Relaxed structures: K2NiBr5

In K2NiBr5, one Br atom in 20 (5-fold site) was replaced by S, Cl or Se. All runs used one cell of 32 atoms, in which the atoms and the lattice relaxed.

K2NiBr5 (P4/mmm), spin-polarized, relaxed in r2SCAN:
{"group": "P4/mmm", "cell": {"a": 7.126, "c": 5.029}, "sites": [["Br", "1b", 0, 0, 0.5], ["Br", "4j", 0.2384, 0.2384, 0], ["K", "2e", 0, 0.5, 0.5], ["Ni", "1a", 0, 0, 0]]}

K2NiBr5 (P4/mmm), spin-polarized, relaxed in PBEsol (doubtful):
{"group": "P4/mmm", "cell": {"a": 7.01, "c": 4.963}, "sites": [["Br", "1b", 0, 0, 0.5], ["Br", "4j", 0.24, 0.24, 0], ["K", "2e", 0, 0.5, 0.5], ["Ni", "1a", 0, 0, 0]]}

S substituting for Br (5-fold site) in K2NiBr5 (P4/mmm), 1 in 20, spin-polarized, relaxed in r2SCAN (doubtful):
{"group": "Fmm2", "cell": {"a": 10.091, "b": 20.239, "c": 20.086}, "sites": [["Br", "4a", 0, 0, 0.1195], ["Br", "4a", 0, 0, 0.3735], ["Br", "4a", 0, 0, 0.6254], ["Br", "8b", 0.25, 0.25, 0.2504], ["Br", "8c", 0, 0.1182, 0.9908], ["Br", "8c", 0, 0.1244, 0.5004], ["Br", "8c", 0, 0.1302, 0.7561], ["Br", "8c", 0, 0.1331, 0.2468], ["Br", "8c", 0, 0.2461, 0.632], ["Br", "8c", 0, 0.2474, 0.3696], ["Br", "8d", 0.2444, 0, 0.4987], ["K", "16e", 0.2334, 0.124, 0.376], ["K", "16e", 0.2429, 0.1217, 0.6233], ["Ni", "4a", 0, 0, 0.5], ["Ni", "4a", 0, 0, 0.9992], ["Ni", "8c", 0, 0.2491, 0.751], ["S", "4a", 0, 0, 0.8934]]}

S substituting for Br (5-fold site) in K2NiBr5 (P4/mmm), 1 in 20, spin-polarized, relaxed in PBEsol:
{"group": "Fmm2", "cell": {"a": 10.016, "b": 19.58, "c": 19.788}, "sites": [["Br", "4a", 0, 0, 0.3786], ["Br", "4a", 0, 0, 0.62], ["Br", "4a", 0, 0, 0.8815], ["Br", "8b", 0.25, 0.25, 0.2495], ["Br", "8c", 0, 0.1202, 0.0101], ["Br", "8c", 0, 0.1216, 0.4988], ["Br", "8c", 0, 0.1272, 0.2431], ["Br", "8c", 0, 0.1297, 0.7529], ["Br", "8c", 0, 0.2458, 0.3687], ["Br", "8c", 0, 0.246, 0.6292], ["Br", "8d", 0.2456, 0, 0.5006], ["K", "16e", 0.2438, 0.1238, 0.6261], ["K", "16e", 0.2486, 0.1239, 0.875], ["Ni", "4a", 0, 0, 0.0034], ["Ni", "4a", 0, 0, 0.4989], ["Ni", "8c", 0, 0.2493, 0.2486], ["S", "4a", 0, 0, 0.1106]]}

Cl substituting for Br (5-fold site) in K2NiBr5 (P4/mmm), 1 in 20, spin-polarized, relaxed in r2SCAN (doubtful):
{"group": "Fmm2", "cell": {"a": 10.067, "b": 19.803, "c": 20.468}, "sites": [["Br", "4a", 0, 0, 0.3829], ["Br", "4a", 0, 0, 0.6184], ["Br", "4a", 0, 0, 0.8805], ["Br", "8b", 0.25, 0.25, 0.2498], ["Br", "8c", 0, 0.1215, 0.5007], ["Br", "8c", 0, 0.1251, 0.0003], ["Br", "8c", 0, 0.1287, 0.2484], ["Br", "8c", 0, 0.1299, 0.751], ["Br", "8c", 0, 0.2482, 0.3664], ["Br", "8c", 0, 0.2487, 0.6332], ["Br", "8d", 0.2485, 0, 0.0006], ["Cl", "4a", 0, 0, 0.1143], ["K", "16e", 0.2401, 0.1206, 0.1225], ["K", "16e", 0.2463, 0.1233, 0.878], ["Ni", "4a", 0, 0, 0.0013], ["Ni", "4a", 0, 0, 0.5006], ["Ni", "8c", 0, 0.2496, 0.2496]]}

Cl substituting for Br (5-fold site) in K2NiBr5 (P4/mmm), 1 in 20, spin-polarized, relaxed in PBEsol:
{"group": "Fmm2", "cell": {"a": 9.932, "b": 19.631, "c": 19.924}, "sites": [["Br", "4a", 0, 0, 0.3807], ["Br", "4a", 0, 0, 0.6201], ["Br", "4a", 0, 0, 0.8824], ["Br", "8b", 0.25, 0.25, 0.2498], ["Br", "8c", 0, 0.1211, 0.0006], ["Br", "8c", 0, 0.1213, 0.5004], ["Br", "8c", 0, 0.1285, 0.2491], ["Br", "8c", 0, 0.1291, 0.7505], ["Br", "8c", 0, 0.2492, 0.6306], ["Br", "8c", 0, 0.2493, 0.3692], ["Br", "8d", 0.248, 0, 0.5005], ["Cl", "4a", 0, 0, 0.1129], ["K", "16e", 0.2453, 0.123, 0.1249], ["K", "16e", 0.2497, 0.1252, 0.3755], ["Ni", "4a", 0, 0, 0.0012], ["Ni", "4a", 0, 0, 0.5004], ["Ni", "8c", 0, 0.2499, 0.2498]]}

Se substituting for Br (5-fold site) in K2NiBr5 (P4/mmm), 1 in 20, spin-polarized, relaxed in r2SCAN (doubtful):
{"group": "Fmm2", "cell": {"a": 10.101, "b": 20.448, "c": 19.945}, "sites": [["Br", "4a", 0, 0, 0.1225], ["Br", "4a", 0, 0, 0.371], ["Br", "4a", 0, 0, 0.6261], ["Br", "8b", 0.25, 0.25, 0.2505], ["Br", "8c", 0, 0.117, 0.9921], ["Br", "8c", 0, 0.1238, 0.5002], ["Br", "8c", 0, 0.1305, 0.7564], ["Br", "8c", 0, 0.135, 0.2468], ["Br", "8c", 0, 0.2453, 0.6315], ["Br", "8c", 0, 0.2489, 0.3708], ["Br", "8d", 0.2453, 0, 0.4968], ["K", "16e", 0.2282, 0.1265, 0.376], ["K", "16e", 0.2415, 0.1214, 0.6236], ["Ni", "4a", 0, 0, 0.0017], ["Ni", "4a", 0, 0, 0.4991], ["Ni", "8c", 0, 0.2484, 0.7513], ["Se", "4a", 0, 0, 0.8883]]}

Se substituting for Br (5-fold site) in K2NiBr5 (P4/mmm), 1 in 20, spin-polarized, relaxed in PBEsol:
{"group": "Fmm2", "cell": {"a": 10.019, "b": 19.714, "c": 19.649}, "sites": [["Br", "4a", 0, 0, 0.378], ["Br", "4a", 0, 0, 0.6206], ["Br", "4a", 0, 0, 0.8803], ["Br", "8b", 0.25, 0.25, 0.2489], ["Br", "8c", 0, 0.1191, 0.012], ["Br", "8c", 0, 0.1205, 0.4985], ["Br", "8c", 0, 0.127, 0.2396], ["Br", "8c", 0, 0.1308, 0.7539], ["Br", "8c", 0, 0.2431, 0.3683], ["Br", "8c", 0, 0.2452, 0.6273], ["Br", "8d", 0.2485, 0, 0.5012], ["K", "16e", 0.2387, 0.1249, 0.626], ["K", "16e", 0.2473, 0.1234, 0.8749], ["Ni", "4a", 0, 0, 0.004], ["Ni", "4a", 0, 0, 0.4989], ["Ni", "8c", 0, 0.2487, 0.2475], ["Se", "4a", 0, 0, 0.1206]]}
